Relaxed surfaces of Mn2GaC (P63/mmc)

Miller indices refer to the conventional cell with roughly a = 2.9 Å, c = 12.3 Å. A slab's termination, or an adsorbate's site, needn't be the most stable one. Unless it was free, the lattice is the bulk crystal's, which may come from another functional.

A (0001) slab with H added as an adsorbate (C6Ga6HMn12, net moment 0.4 μB), relaxed in RPBE with the first 15 atoms held:
25
Lattice="0 5.0544 0 -4.3772 2.5272 0 0 0 24.8119" pbc="T T F"
Ga -2.918 1.685 5.767
Ga 0 1.685 5.767
Ga -1.459 4.212 5.767
Mn -1.459 0.842 7.983
Mn -2.918 3.37 7.983
Mn 0 3.37 7.983
C 0 0 9.048
C -1.459 2.527 9.048
C -2.918 5.054 9.048
Mn -2.918 1.685 10.105
Mn 0 1.685 10.105
Mn -1.459 4.212 10.105
Ga -1.459 0.842 12.206
Ga -2.918 3.37 12.206
Ga 0 3.37 12.206
Mn -2.918 1.685 14.268
Mn 0 1.685 14.326
Mn -1.459 4.212 14.326
C -0.012 0.007 15.387
C -1.447 2.534 15.387
C -2.918 5.04 15.387
Mn -1.504 0.869 16.408
Mn -2.918 3.317 16.408
Mn -4.332 5.923 16.408
H -2.918 1.684 17.38

A (0001) slab with H added as an adsorbate (C6Ga6HMn12, net moment 0.4 μB), relaxed in RPBE with the first 15 atoms held:
25
Lattice="0 5.0544 0 -4.3772 2.5272 0 0 0 24.8119" pbc="T T F"
Ga -2.918 1.685 5.767
Ga 0 1.685 5.767
Ga -1.459 4.212 5.767
Mn -1.459 0.842 7.983
Mn -2.918 3.37 7.983
Mn 0 3.37 7.983
C 0 0 9.048
C -1.459 2.527 9.048
C -2.918 5.054 9.048
Mn -2.918 1.685 10.105
Mn 0 1.685 10.105
Mn -1.459 4.212 10.105
Ga -1.459 0.842 12.206
Ga -2.918 3.37 12.206
Ga 0 3.37 12.206
Mn -2.869 1.657 14.304
Mn -1.506 4.183 14.302
Mn -4.376 4.267 14.302
C -4.376 2.527 15.209
C -1.459 2.527 15.467
C -2.917 5.054 15.467
Mn -1.381 0.797 16.409
Mn -2.994 3.325 16.412
Mn 0 3.458 16.412
H -0.001 0.001 17.489

A (0001) slab with N added as an adsorbate (C6Ga6Mn12N, net moment 2.2 μB), relaxed in RPBE with the first 15 atoms held:
25
Lattice="0 5.0544 0 -4.3772 2.5272 0 0 0 24.8119" pbc="T T F"
Ga -2.918 1.685 5.767
Ga 0 1.685 5.767
Ga -1.459 4.212 5.767
Mn -1.459 0.842 7.983
Mn -2.918 3.37 7.983
Mn 0 3.37 7.983
C 0 0 9.048
C -1.459 2.527 9.048
C -2.918 5.054 9.048
Mn -2.918 1.685 10.105
Mn 0 1.685 10.105
Mn -1.459 4.212 10.105
Ga -1.459 0.842 12.206
Ga -2.918 3.37 12.206
Ga 0 3.37 12.206
Mn -2.841 1.64 14.313
Mn 0 1.774 14.313
Mn -1.536 4.168 14.313
C 0 0 15.084
C -1.459 2.527 15.507
C -2.918 5.054 15.507
Mn -1.326 0.766 16.396
Mn -3.051 3.293 16.396
Mn 0 3.523 16.396
N 0 0 17.452
